Relaxed structures from a DFT study of one Ni atom on free-standing graphene with a six-atom hole (one ring)

They can include metastable forms and reference structures, such as a clean host or a free molecule. Learned potentials proposed many of the starting structures, and made any amorphous part.

A slab (C66Ni, net moment 1 μB), relaxed in r2SCAN+rVV10:
67
Lattice="14.7285 0 0 -7.3642 12.7552 0 0 0 14" pbc="T T F"
Ni 13.796 0.546 0.019
C 3.702 0.692 0.008
C 6.153 0.7 0.02
C 8.596 0.709 0.031
C 11.04 0.73 0.031
C 2.543 1.424 0.006
C 4.928 1.411 0.014
C 7.369 1.415 0.027
C 9.813 1.429 0.033
C 12.249 1.432 0.028
C -0.066 2.693 0.019
C 2.435 2.793 0.01
C 4.906 2.825 0.016
C 7.359 2.836 0.027
C 9.805 2.842 0.034
C 12.251 2.83 0.03
C -1.223 3.504 0.025
C 1.156 3.45 0.015
C 3.673 3.525 0.013
C 6.134 3.543 0.021
C 8.582 3.548 0.03
C 11.032 3.543 0.033
C -1.218 4.93 0.025
C 1.209 4.9 0.017
C 3.678 4.948 0.014
C 6.135 4.961 0.019
C 8.587 4.963 0.026
C 11.047 4.957 0.029
C -2.444 5.649 0.026
C 0.005 5.639 0.021
C 2.446 5.641 0.015
C 4.905 5.67 0.015
C 7.362 5.671 0.02
C 9.823 5.665 0.026
C -2.436 7.066 0.022
C 0.02 7.065 0.021
C 2.471 7.076 0.017
C 4.917 7.094 0.014
C 7.369 7.093 0.015
C 9.834 7.076 0.019
C -3.66 7.776 0.018
C -1.203 7.776 0.021
C 1.244 7.784 0.02
C 3.701 7.814 0.015
C 6.147 7.811 0.013
C 8.605 7.781 0.014
C -3.646 9.193 0.012
C -1.195 9.193 0.02
C 1.255 9.204 0.022
C 6.162 9.249 0.011
C 8.615 9.202 0.007
C 3.724 9.257 0.018
C 7.401 9.84 0.006
C -4.878 9.908 0.006
C -2.423 9.902 0.015
C 0.028 9.909 0.022
C 2.483 9.93 0.022
C 4.953 10.028 0.015
C -4.807 11.278 0.003
C -2.42 11.316 0.013
C 0.027 11.33 0.023
C 2.486 11.345 0.026
C 4.999 11.464 0.02
C -3.655 12.025 0.007
C -1.2 12.036 0.019
C 1.25 12.047 0.028
C 3.719 12.062 0.026

A slab (C66Ni, net moment 1 μB), relaxed in r2SCAN+rVV10:
67
Lattice="14.7285 0 0 -7.3642 12.7552 0 0 0 14" pbc="T T F"
C 3.628 0.7 7.002
C 6.117 0.699 7
C 8.597 0.698 6.999
C 11.087 0.698 7.001
C 4.881 1.406 7.001
C 7.355 1.401 7
C 9.832 1.406 7.001
C 2.498 1.478 7.004
C 12.217 1.479 7.003
C 2.443 2.846 7.005
C 4.893 2.822 7.001
C 7.356 2.82 7
C 9.82 2.822 7.001
C 12.27 2.847 7.004
C -0.009 2.943 7.007
C 3.677 3.548 7.002
C 6.128 3.528 7
C 8.585 3.528 7
C -1.23 3.568 7.005
C 1.213 3.566 7.006
C 11.033 3.551 7.002
C 6.127 4.94 6.998
C 8.585 4.941 6.999
C -1.234 4.989 7.003
C 1.217 4.987 7.003
C 3.674 4.965 7
C 11.037 4.967 7.001
C 7.355 5.645 6.997
C -2.469 5.687 7.001
C -0.009 5.694 7.002
C 2.451 5.685 7
C 4.9 5.659 6.998
C 9.809 5.664 6.999
C -2.47 7.101 6.999
C -0.008 7.112 6.999
C 2.452 7.097 6.998
C 4.902 7.074 6.995
C 7.355 7.058 6.995
C 9.806 7.077 6.996
C -3.704 7.804 6.997
C -1.24 7.814 6.998
C 1.222 7.813 6.998
C 3.684 7.799 6.996
C 6.134 7.768 6.994
C 8.573 7.773 6.995
C -3.714 9.224 6.996
C -1.244 9.228 6.997
C 1.227 9.227 6.996
C 3.694 9.221 6.995
C 6.139 9.176 6.993
C 8.565 9.185 6.994
C -4.953 9.936 6.995
C -2.487 9.929 6.997
C -0.009 9.929 6.997
C 2.469 9.928 6.996
C 4.931 9.926 6.994
C 7.35 9.881 6.994
C -5.073 11.341 6.997
C -2.523 11.34 6.998
C -0.008 11.345 6.998
C 2.509 11.339 6.997
C 5.061 11.336 6.996
Ni 7.302 11.659 6.996
C -3.807 12.02 6.999
C -1.262 12.042 6.999
C 1.247 12.041 6.998
C 3.792 12.019 6.998
